Relaxed surfaces of NiAuSn8 (C222)

Miller indices refer to the conventional cell with roughly a = 6.4 Å, b = 11.5 Å, c = 6.5 Å. A slab's termination, or an adsorbate's site, needn't be the most stable one. Unless it was free, the lattice is the bulk crystal's, which may come from another functional.

A (010) slab (2 Au, 2 Ni and 16 Sn atoms), relaxed in RPBE:
20
Lattice="6.6177 0 0 0 6.5939 0 0 0 23.1381" pbc="T T F"
Sn 4.535 0.996 7.2
Sn 0.996 2.075 7.197
Sn 5.622 4.519 7.197
Sn 2.083 5.598 7.2
Au 3.309 3.297 8.66
Ni 0 0 8.768
Sn 2.143 1.005 10.033
Sn 4.475 5.589 10.033
Sn 5.612 2.131 10.069
Sn 1.005 4.463 10.069
Sn 1.166 1.005 13.105
Sn 4.314 2.131 13.069
Sn 2.303 4.463 13.069
Sn 5.452 5.589 13.105
Ni 3.309 0 14.37
Au 0 3.297 14.478
Sn 5.392 0.996 15.938
Sn 2.313 2.075 15.941
Sn 4.305 4.519 15.941
Sn 1.226 5.598 15.938

A (010) slab with C added as an adsorbate (2 Au, 1 C, 2 Ni and 16 Sn atoms), relaxed in RPBE with the first 10 atoms held:
21
Lattice="0 6.5939 0 -6.6177 0 0 0 0 23.1381" pbc="T T F"
Sn -2.083 0.996 5.95
Sn -5.622 2.075 5.947
Sn -0.996 4.519 5.947
Sn -4.535 5.598 5.95
Au -3.309 3.297 7.41
Ni 0 0 7.518
Sn -4.475 1.005 8.783
Sn -1.005 2.131 8.819
Sn -5.612 4.463 8.819
Sn -2.143 5.589 8.783
Sn -2.24 2.187 11.683
Sn -1.1 5.626 11.704
Sn -5.37 1.143 11.845
Sn -4.364 4.524 11.919
Ni -3.202 0.102 12.999
Au -0.058 3.29 13.203
C -3.587 1.244 14.481
Sn -2.099 4.702 14.605
Sn -1.387 1.159 14.887
Sn -5.098 6.148 14.898
Sn -4.701 2.956 15.322

A (010) slab with C added as an adsorbate (2 Au, 1 C, 2 Ni and 16 Sn atoms), relaxed in RPBE with the first 10 atoms held:
21
Lattice="0 6.5939 0 -6.6177 0 0 0 0 23.1381" pbc="T T F"
Sn -2.083 0.996 5.95
Sn -5.622 2.075 5.947
Sn -0.996 4.519 5.947
Sn -4.535 5.598 5.95
Au -3.309 3.297 7.41
Ni 0 0 7.518
Sn -4.475 1.005 8.783
Sn -1.005 2.131 8.819
Sn -5.612 4.463 8.819
Sn -2.143 5.589 8.783
Sn -2.331 2.107 11.71
Sn -4.287 4.487 11.71
Sn -5.423 0.982 11.774
Sn -1.195 5.612 11.774
Au 0 3.297 12.863
Ni -3.309 0 13.082
Sn -1.265 1.14 14.768
Sn -4.439 2.012 14.826
Sn -2.179 4.582 14.826
Sn -5.353 5.454 14.768
C -3.309 0 15.081

A (010) slab with C added as an adsorbate (2 Au, 1 C, 2 Ni and 16 Sn atoms), relaxed in RPBE with the first 10 atoms held:
21
Lattice="0 6.5939 0 -6.6177 0 0 0 0 23.1381" pbc="T T F"
Sn -2.083 0.996 5.95
Sn -5.622 2.075 5.947
Sn -0.996 4.519 5.947
Sn -4.535 5.598 5.95
Au -3.309 3.297 7.41
Ni 0 0 7.518
Sn -4.475 1.005 8.783
Sn -1.005 2.131 8.819
Sn -5.612 4.463 8.819
Sn -2.143 5.589 8.783
Sn -4.27 4.32 11.7
Sn -1.15 5.554 11.691
Sn -2.147 2.046 11.813
Sn -5.492 1.05 11.947
Ni -3.298 6.441 13.009
Au -6.607 3.405 13.199
C -4.729 0.402 14.129
Sn -1.612 5.21 14.816
Sn -2.913 1.757 14.925
Sn -4.716 4.817 14.971
Sn -6.257 1.435 15.324

A (010) slab (2 Au, 2 Ni and 16 Sn atoms), relaxed in RPBE with the first 10 atoms held:
20
Lattice="0 6.5939 0 -6.6177 0 0 0 0 23.1381" pbc="T T F"
Sn -2.083 0.996 5.95
Sn -5.622 2.075 5.947
Sn -0.996 4.519 5.947
Sn -4.535 5.598 5.95
Au -3.309 3.297 7.41
Ni 0 0 7.518
Sn -4.475 1.005 8.783
Sn -1.005 2.131 8.819
Sn -5.612 4.463 8.819
Sn -2.143 5.589 8.783
Sn -5.436 1.005 11.83
Sn -2.284 2.101 11.796
Sn -4.329 4.456 11.797
Sn -1.17 5.551 11.829
Ni -3.306 6.582 13.078
Au -6.615 3.282 13.233
Sn -1.255 1.012 14.71
Sn -4.322 2.027 14.713
Sn -2.29 4.552 14.713
Sn -5.361 5.56 14.706
